Relaxed structures: Fm-3m CsF(100) on Pm-3m CsPbF3(100)

5 cells of CsF(100) on 4 of CsPbF3(100), with [031] along [010]; the film is strained by +2.1% and +2.1% in the plane and −0.6% along its normal. The learned potential PET-MAD placed the film on the substrate, for up to three pairs of terminations. DFT then relaxed up to 6 Å on each side of the interface, with the rest of the substrate held and the rest of the film rigid, and the same atoms of each slab alone.

The interface (51 Cs, 83 F and 16 Pb atoms), relaxed in r2SCAN+rVV10:
150
Lattice="9.603 0 0 0 9.603 0 0 0 50.4" pbc="T T F"
Pb 2.391 2.399 6.507
Pb 7.192 2.399 6.507
Pb 2.391 7.2 6.507
Pb 7.192 7.2 6.507
F 2.389 0.002 6.916
F 7.191 0.002 6.916
F 4.801 2.4 6.917
F 9.602 2.4 6.917
F 2.389 4.804 6.916
F 7.191 4.804 6.916
F 4.801 7.201 6.917
F 9.602 7.201 6.917
F 2.397 2.399 8.715
F 7.199 2.399 8.715
F 2.397 7.201 8.715
F 7.199 7.201 8.715
Cs 4.796 -0.001 8.855
Cs 9.597 -0.001 8.855
Cs 4.796 4.801 8.855
Cs 9.597 4.801 8.855
F 2.401 0 11.205
F 7.202 0 11.205
F 0 2.401 11.205
Pb 2.401 2.401 11.205
F 4.801 2.401 11.205
Pb 7.202 2.401 11.205
F 2.401 4.801 11.205
F 7.202 4.801 11.205
F 0 7.202 11.205
Pb 2.401 7.202 11.205
F 4.801 7.202 11.205
Pb 7.202 7.202 11.205
Cs 0 0 13.606
Cs 4.801 0 13.606
F 2.401 2.401 13.606
F 7.202 2.401 13.606
Cs 0 4.801 13.606
Cs 4.801 4.801 13.606
F 2.401 7.202 13.606
F 7.202 7.202 13.606
F 2.401 0 16.007
F 7.202 0 16.007
F 0 2.401 16.007
Pb 2.401 2.401 16.007
F 4.801 2.401 16.007
Pb 7.202 2.401 16.007
F 2.401 4.801 16.007
F 7.202 4.801 16.007
F 0 7.202 16.007
Pb 2.401 7.202 16.007
F 4.801 7.202 16.007
Pb 7.202 7.202 16.007
Cs 0 0 18.407
Cs 4.801 0 18.407
F 2.401 2.401 18.407
F 7.202 2.401 18.407
Cs 0 4.801 18.407
Cs 4.801 4.801 18.407
F 2.401 7.202 18.407
F 7.202 7.202 18.407
F 4.993 2.072 20.413
F 0.237 2.868 20.667
F 6.754 4.773 20.671
F 2.069 9.51 20.673
F 7.536 9.572 20.659
Pb 2.473 2.317 20.797
Pb 2.549 7.162 20.769
Pb 7.311 7.251 20.815
F 5.012 7.603 20.754
Pb 7.172 2.464 20.9
F 0.23 6.827 20.949
F 2.851 4.721 20.973
Cs 4.586 0.135 22.969
Cs 0.113 9.15 23.021
F 6.17 2.653 23.092
Cs 0.78 4.631 23.091
Cs 5.075 5.393 23.09
F 2 1.934 23.185
F 2.521 7.23 23.18
F 7.011 7.704 23.192
F 1.753 4.4 25.938
F 4.096 0.283 25.979
Cs 5.154 2.991 25.967
F 5.702 5.942 26.03
F 0.116 8.164 25.96
Cs 6.92 8.916 25.982
Cs 1.244 1.511 26.057
Cs 2.914 7.127 26.061
F 7.984 2.292 26.213
Cs 8.539 5.258 26.227
F 4.93 3.209 28.931
Cs 2.057 4.232 28.948
F 6.854 8.949 28.946
Cs 4.001 0.343 28.982
F 1.154 1.354 28.999
Cs 7.839 2.244 29.042
F 8.746 5.206 29.015
Cs 5.805 6.103 28.999
F 2.972 7.099 29.023
Cs 0.14 8.108 28.977
F 3.966 0.366 31.939
Cs 1.085 1.327 31.939
F 7.807 2.287 31.939
Cs 4.926 3.247 31.939
F 2.045 4.207 31.939
Cs 8.767 5.168 31.939
F 5.886 6.128 31.939
Cs 3.005 7.088 31.939
F 0.124 8.049 31.939
Cs 6.847 9.009 31.939
Cs 3.966 0.366 34.895
F 1.085 1.327 34.895
Cs 7.807 2.287 34.895
F 4.926 3.247 34.895
Cs 2.045 4.207 34.895
F 8.767 5.168 34.895
Cs 5.886 6.128 34.895
F 3.005 7.088 34.895
Cs 0.124 8.049 34.895
F 6.847 9.009 34.895
F 3.966 0.366 37.851
Cs 1.085 1.327 37.851
F 7.807 2.287 37.851
Cs 4.926 3.247 37.851
F 2.045 4.207 37.851
Cs 8.767 5.168 37.851
F 5.886 6.128 37.851
Cs 3.005 7.088 37.851
F 0.124 8.049 37.851
Cs 6.847 9.009 37.851
Cs 3.975 0.374 40.814
Cs 7.816 2.295 40.814
Cs 2.054 4.215 40.814
Cs 5.896 6.136 40.814
Cs 0.134 8.056 40.814
F 1.075 1.329 40.869
F 4.917 3.249 40.869
F 8.758 5.17 40.869
F 2.996 7.091 40.869
F 6.837 9.011 40.869
F 3.96 0.364 43.698
F 7.801 2.284 43.698
F 2.04 4.205 43.698
F 5.881 6.125 43.698
F 0.119 8.046 43.698
Cs 1.084 1.325 43.792
Cs 4.925 3.246 43.792
Cs 8.766 5.167 43.792
Cs 3.005 7.087 43.792
Cs 6.846 9.008 43.792

The strained slab of Fm-3m CsF(100) alone (35 Cs and 35 F atoms), relaxed in r2SCAN+rVV10:
70
Lattice="9.603 0 0 0 9.603 0 0 0 32" pbc="T T F"
Cs 1.072 1.348 7.089
Cs 4.917 3.251 7.093
Cs 8.752 5.177 7.088
Cs 2.988 7.099 7.101
Cs 6.83 9.01 7.089
F 3.949 0.379 7.193
F 7.784 2.3 7.189
F 2.017 4.223 7.189
F 5.863 6.139 7.186
F 0.1 8.058 7.18
F 1.074 1.338 10.006
F 4.92 3.251 10.013
F 8.767 5.179 10.021
F 2.999 7.098 10.024
F 6.839 9.011 10.016
Cs 3.968 0.365 10.082
Cs 7.811 2.286 10.082
Cs 2.05 4.215 10.082
Cs 5.899 6.124 10.086
Cs 0.126 8.059 10.08
F 3.963 0.371 13.059
Cs 1.083 1.331 13.059
F 7.805 2.291 13.059
Cs 4.924 3.252 13.059
F 2.043 4.212 13.059
Cs 8.765 5.172 13.059
F 5.884 6.133 13.059
Cs 3.003 7.093 13.059
F 0.122 8.053 13.059
Cs 6.844 9.013 13.059
Cs 3.963 0.371 16.015
F 1.083 1.331 16.015
Cs 7.805 2.291 16.015
F 4.924 3.252 16.015
Cs 2.043 4.212 16.015
F 8.765 5.172 16.015
Cs 5.884 6.133 16.015
F 3.003 7.093 16.015
Cs 0.122 8.053 16.015
F 6.844 9.013 16.015
F 3.963 0.371 18.971
Cs 1.083 1.331 18.971
F 7.805 2.291 18.971
Cs 4.924 3.252 18.971
F 2.043 4.212 18.971
Cs 8.765 5.172 18.971
F 5.884 6.133 18.971
Cs 3.003 7.093 18.971
F 0.122 8.053 18.971
Cs 6.844 9.013 18.971
Cs 3.973 0.379 21.934
Cs 7.814 2.299 21.934
Cs 2.052 4.22 21.934
Cs 5.893 6.14 21.934
Cs 0.132 8.061 21.934
F 1.073 1.333 21.989
F 4.914 3.254 21.989
F 8.755 5.174 21.989
F 2.994 7.095 21.989
F 6.835 9.016 21.989
F 3.958 0.368 24.817
F 7.799 2.289 24.817
F 2.037 4.209 24.817
F 5.879 6.13 24.817
F 0.117 8.05 24.817
Cs 1.082 1.33 24.912
Cs 4.923 3.25 24.912
Cs 8.764 5.171 24.912
Cs 3.002 7.092 24.912
Cs 6.843 9.012 24.912

The interface (51 Cs, 83 F and 16 Pb atoms), relaxed in r2SCAN+rVV10:
150
Lattice="9.603 0 0 0 9.603 0 0 0 50.4" pbc="T T F"
F 2.376 2.401 6.513
F 7.177 2.401 6.513
F 2.376 7.202 6.513
F 7.177 7.202 6.513
Cs 0.022 0.003 6.677
Cs 4.823 0.003 6.677
Cs 0.022 4.804 6.677
Cs 4.823 4.804 6.677
F 2.346 0.023 8.704
F 7.148 0.023 8.704
F 0.057 2.371 8.699
F 4.858 2.371 8.699
F 2.346 4.824 8.704
F 7.148 4.824 8.704
F 0.057 7.172 8.699
F 4.858 7.172 8.699
Pb 2.434 2.416 8.812
Pb 7.235 2.416 8.812
Pb 2.434 7.218 8.812
Pb 7.235 7.218 8.812
Cs 0 0 11.353
Cs 4.801 0 11.353
F 2.401 2.401 11.353
F 7.202 2.401 11.353
Cs 0 4.801 11.353
Cs 4.801 4.801 11.353
F 2.401 7.202 11.353
F 7.202 7.202 11.353
F 2.401 0 13.754
F 7.202 0 13.754
F 0 2.401 13.754
Pb 2.401 2.401 13.754
F 4.801 2.401 13.754
Pb 7.202 2.401 13.754
F 2.401 4.801 13.754
F 7.202 4.801 13.754
F 0 7.202 13.754
Pb 2.401 7.202 13.754
F 4.801 7.202 13.754
Pb 7.202 7.202 13.754
Cs 0 0 16.154
Cs 4.801 0 16.154
F 2.401 2.401 16.154
F 7.202 2.401 16.154
Cs 0 4.801 16.154
Cs 4.801 4.801 16.154
F 2.401 7.202 16.154
F 7.202 7.202 16.154
F 2.401 0 18.555
F 7.202 0 18.555
F 0 2.401 18.555
Pb 2.401 2.401 18.555
F 4.801 2.401 18.555
Pb 7.202 2.401 18.555
F 2.401 4.801 18.555
F 7.202 4.801 18.555
F 0 7.202 18.555
Pb 2.401 7.202 18.555
F 4.801 7.202 18.555
Pb 7.202 7.202 18.555
Cs 4.798 0.017 20.781
Cs 0.016 0.002 20.898
Cs 4.808 4.8 20.897
F 2.222 2.31 21.012
F 7.112 2.621 21.013
F 2.472 7.011 21.01
F 7.432 7.277 21.011
Cs 0.01 4.812 21.083
F 7.091 0.094 22.749
F 4.893 7.324 22.737
F 4.721 2.279 22.804
F 2.534 9.523 22.794
F 9.531 2.272 23.009
F 2.572 4.728 23.006
F 7.081 4.882 23.026
F 0.078 7.366 23.023
Pb 7.325 7.444 23.244
Pb 2.298 2.182 23.26
Pb 6.991 2.521 23.255
Pb 2.648 7.094 23.25
Cs 4.857 0.046 25.63
F 2.112 1.21 25.972
F 6.017 2.793 25.989
F 3.692 6.924 25.967
F 7.58 8.483 25.986
Cs 3.013 4.143 26.138
Cs 8.958 1.996 26.165
Cs 6.792 5.558 26.179
Cs 0.765 7.81 26.151
F 0.093 4.874 26.294
F 4.872 0.069 28.943
Cs 2.074 1.047 28.981
F 8.754 1.955 29.024
Cs 5.85 2.869 28.992
F 3.008 3.946 29.016
F 6.758 5.797 29.03
Cs 3.902 6.87 28.972
F 1.001 7.807 29.021
Cs 7.675 8.704 28.982
Cs 0.096 4.883 29.11
Cs 4.88 0.074 31.96
F 2 1.035 31.96
Cs 8.722 1.995 31.96
F 5.841 2.955 31.96
Cs 2.96 3.915 31.96
F 0.079 4.876 31.96
Cs 6.801 5.836 31.96
F 3.92 6.796 31.96
Cs 1.039 7.757 31.96
F 7.761 8.717 31.96
F 4.88 0.074 34.917
Cs 2 1.035 34.917
F 8.722 1.995 34.917
Cs 5.841 2.955 34.917
F 2.96 3.915 34.917
Cs 0.079 4.876 34.917
F 6.801 5.836 34.917
Cs 3.92 6.796 34.917
F 1.039 7.757 34.917
Cs 7.761 8.717 34.917
Cs 4.88 0.074 37.873
F 2 1.035 37.873
Cs 8.722 1.995 37.873
F 5.841 2.955 37.873
Cs 2.96 3.915 37.873
F 0.079 4.876 37.873
Cs 6.801 5.836 37.873
F 3.92 6.796 37.873
Cs 1.039 7.757 37.873
F 7.761 8.717 37.873
Cs 2.009 1.042 40.836
Cs 5.85 2.963 40.836
Cs 0.088 4.884 40.836
Cs 3.929 6.804 40.836
Cs 7.771 8.725 40.836
F 4.871 0.077 40.891
F 8.712 1.997 40.891
F 2.95 3.918 40.891
F 6.792 5.838 40.891
F 1.03 7.759 40.891
F 1.994 1.032 43.719
F 5.835 2.953 43.719
F 0.074 4.873 43.719
F 3.915 6.794 43.719
F 7.756 8.714 43.719
Cs 4.88 0.073 43.814
Cs 8.721 1.994 43.814
Cs 2.959 3.914 43.814
Cs 6.8 5.835 43.814
Cs 1.038 7.756 43.814
